Relaxed structures: Co6SiSb

A uniaxial stress strained Co6SiSb along [001]. Positive strain is tensile. The atoms and the rest of the lattice relaxed, so that the only stress is the imposed one.

Co6SiSb (P4/mmm), -0.75% uniaxial strain along [001], spin-polarized, relaxed in PBEsol (VASP):
{"group": "P4/mmm", "cell": {"a": 3.566, "c": 6.975}, "sites": [["Co", "1a", 0, 0, 0], ["Co", "1b", 0, 0, 0.5], ["Co", "4i", 0, 0.5, 0.2304], ["Sb", "1d", 0.5, 0.5, 0.5], ["Si", "1c", 0.5, 0.5, 0]]}

Co6SiSb (P4/mmm), -1.5% uniaxial strain along [001], spin-polarized, relaxed in PBEsol (VASP):
{"group": "P4/mmm", "cell": {"a": 3.577, "c": 6.922}, "sites": [["Co", "1a", 0, 0, 0], ["Co", "1b", 0, 0, 0.5], ["Co", "4i", 0, 0.5, 0.23], ["Sb", "1d", 0.5, 0.5, 0.5], ["Si", "1c", 0.5, 0.5, 0]]}

Co6SiSb (P4/mmm), -2.25% uniaxial strain along [001], spin-polarized, relaxed in PBEsol (VASP):
{"group": "P4/mmm", "cell": {"a": 3.588, "c": 6.87}, "sites": [["Co", "1a", 0, 0, 0], ["Co", "1b", 0, 0, 0.5], ["Co", "4i", 0, 0.5, 0.2294], ["Sb", "1d", 0.5, 0.5, 0.5], ["Si", "1c", 0.5, 0.5, 0]]}

Co6SiSb (P4/mmm), -2.25% uniaxial strain along [001], other dimensions held, spin-polarized, relaxed in PBEsol (VASP):
{"group": "P4/mmm", "cell": {"a": 3.556, "c": 6.87}, "sites": [["Co", "1a", 0, 0, 0], ["Co", "1b", 0, 0, 0.5], ["Co", "4i", 0, 0.5, 0.2303], ["Sb", "1d", 0.5, 0.5, 0.5], ["Si", "1c", 0.5, 0.5, 0]]}
